Relaxed point defects in BaLa2In2O7 (P42/mnm)

Each is one defect in a periodic cell, named by the atoms that it adds and removes. Nearby atoms may have rearranged, and its site needn't be the most stable one. Unless it was free, the lattice is the bulk crystal's, which may come from another functional.

One O vacancy (Ba16In32La32O111), relaxed in HSE06:
191
Lattice="11.866 0 0 0 11.866 0 0 0 20.7384" pbc="T T T"
Ba 1.474 1.143 0
Ba 7.372 1.406 0
O 4.156 1.777 0
O 10.036 1.775 0
O 7.611 4.186 0
Ba 4.79 4.459 0
Ba 10.273 4.526 0
Ba 7.387 7.395 0
Ba 1.407 7.526 0
O 10.093 7.706 0
O 4.158 7.763 0
O 7.69 10.109 0
O 1.747 10.188 0
Ba 4.527 10.427 0
Ba 10.404 10.412 0
In 1.574 4.359 1.591
O 5.931 0.002 1.883
O 0.025 5.908 1.853
O 5.951 5.955 1.875
O 11.844 11.848 1.875
In 4.394 1.539 2.089
In 10.352 1.545 2.085
In 4.388 7.447 2.085
In 10.345 7.454 2.109
In 7.463 10.336 2.115
In 7.473 4.403 2.153
In 1.53 10.326 2.153
O 2.955 0.009 2.332
O 0.046 2.992 2.279
O 5.924 2.978 2.332
O 2.941 5.887 2.279
O 8.913 5.924 2.335
O 0.009 8.886 2.335
O 8.901 0.007 2.377
O 5.926 8.898 2.377
O 2.93 3.003 2.623
O 8.912 2.966 2.744
O 2.967 8.887 2.744
O 8.901 8.898 2.753
La 7.26 1.341 3.821
La 1.349 1.411 3.808
La 4.522 4.584 3.808
La 10.642 4.576 3.811
La 1.357 7.157 3.811
La 7.248 7.255 3.817
La 4.592 10.539 3.821
La 10.544 10.551 3.817
O 4.802 1.131 4.337
O 10.809 1.152 4.335
O 6.993 4.832 4.343
O 4.781 6.99 4.335
O 10.791 7.008 4.333
O 1.101 10.806 4.343
O 7.007 10.792 4.358
O 1.078 4.855 4.474
O 1.87 1.883 6.004
O 7.816 1.869 5.991
O 4.05 4.063 6.004
O 10.008 4.052 6.004
O 1.881 7.791 6.004
O 7.801 7.806 5.985
O 4.064 9.983 5.991
O 9.993 9.998 5.985
La 4.293 1.64 6.54
La 10.241 1.644 6.531
La 7.572 4.297 6.518
La 4.289 7.558 6.531
La 10.236 7.563 6.518
La 1.636 10.227 6.518
La 7.568 10.231 6.533
La 1.626 4.307 6.583
O 0 0 7.601
O 5.932 0.001 7.604
O 5.933 5.933 7.601
O 11.851 5.948 7.643
O 5.941 2.966 7.985
O 11.861 2.959 8.05
O 2.974 5.938 8.05
O 8.893 5.932 7.98
O 0.001 8.906 7.98
O 5.937 8.9 8
O 2.967 11.858 7.985
O 8.899 11.861 8
In 1.438 1.425 8.271
In 7.37 1.432 8.267
In 4.508 4.495 8.271
In 10.421 4.499 8.267
In 1.434 7.378 8.267
In 7.367 7.365 8.264
In 4.501 10.429 8.267
In 10.434 10.432 8.264
O 2.981 2.952 8.5
O 8.897 2.963 8.481
O 2.97 8.902 8.481
O 8.904 8.895 8.471
O 1.206 1.162 10.369
O 7.127 1.191 10.369
Ba 4.402 1.531 10.369
Ba 10.342 1.537 10.369
Ba 1.524 4.409 10.369
Ba 7.478 4.395 10.369
O 4.771 4.727 10.369
O 10.646 4.75 10.369
O 7.135 7.128 10.369
O 1.183 7.153 10.369
Ba 4.396 7.457 10.369
Ba 10.333 7.466 10.369
Ba 1.538 10.321 10.369
Ba 7.473 10.326 10.369
O 4.742 10.672 10.369
O 10.671 10.664 10.369
O 2.981 2.952 12.238
O 8.897 2.963 12.258
O 2.97 8.902 12.258
O 8.904 8.895 12.268
In 1.438 1.425 12.467
In 7.37 1.432 12.472
In 4.508 4.495 12.467
In 10.421 4.499 12.471
In 1.434 7.378 12.471
In 7.367 7.365 12.474
In 4.501 10.429 12.472
In 10.434 10.432 12.474
O 11.861 2.959 12.689
O 2.974 5.938 12.689
O 5.937 8.9 12.738
O 8.899 11.861 12.738
O 5.941 2.966 12.753
O 8.893 5.932 12.758
O 0.001 8.906 12.758
O 2.967 11.858 12.753
O 0 0 13.138
O 5.932 0.001 13.134
O 5.933 5.933 13.138
O 11.851 5.948 13.096
La 4.293 1.64 14.199
La 10.241 1.644 14.208
La 1.626 4.307 14.156
La 7.572 4.297 14.221
La 4.289 7.558 14.208
La 10.236 7.563 14.221
La 1.636 10.227 14.221
La 7.568 10.231 14.206
O 1.87 1.883 14.735
O 7.816 1.869 14.747
O 4.05 4.063 14.735
O 10.008 4.052 14.735
O 1.881 7.791 14.735
O 4.064 9.983 14.747
O 7.801 7.806 14.753
O 9.993 9.998 14.753
O 1.078 4.855 16.264
O 4.802 1.131 16.402
O 10.809 1.152 16.403
O 6.993 4.832 16.395
O 4.781 6.99 16.403
O 10.791 7.008 16.406
O 1.101 10.806 16.395
O 7.007 10.792 16.38
La 7.26 1.341 16.917
La 1.349 1.411 16.93
La 4.522 4.584 16.93
La 10.642 4.576 16.928
La 1.357 7.157 16.928
La 7.248 7.255 16.921
La 4.592 10.539 16.917
La 10.544 10.551 16.921
O 8.912 2.966 17.995
O 2.967 8.887 17.995
O 8.901 8.898 17.986
O 2.93 3.003 18.115
O 2.955 0.009 18.407
O 8.901 0.007 18.362
O 5.924 2.978 18.407
O 8.913 5.924 18.404
O 0.009 8.886 18.404
O 5.926 8.898 18.362
O 0.046 2.992 18.46
O 2.941 5.887 18.46
In 4.394 1.539 18.649
In 7.473 4.403 18.585
In 10.345 7.454 18.629
In 1.53 10.326 18.585
In 7.463 10.336 18.623
In 10.352 1.545 18.654
In 4.388 7.447 18.654
O 5.931 0.002 18.856
O 0.025 5.908 18.886
O 5.951 5.955 18.863
O 11.844 11.848 18.863
In 1.574 4.359 19.148
